Relaxed crystal structures

Zn4O3S (Pmn21), relaxed in r2SCAN:
{"group": "Pmn2_1", "cell": {"a": 6.739, "b": 5.835, "c": 5.475}, "sites": [["S", "2a", 0, 0.1594, 0], ["O", "2a", 0, 0.8152, 0.499], ["O", "4b", 0.2469, 0.3375, 0.4959], ["Zn", "2a", 0, 0.1522, 0.4257], ["Zn", "2a", 0, 0.7883, 0.8603], ["Zn", "4b", 0.2272, 0.6498, 0.3562]]}
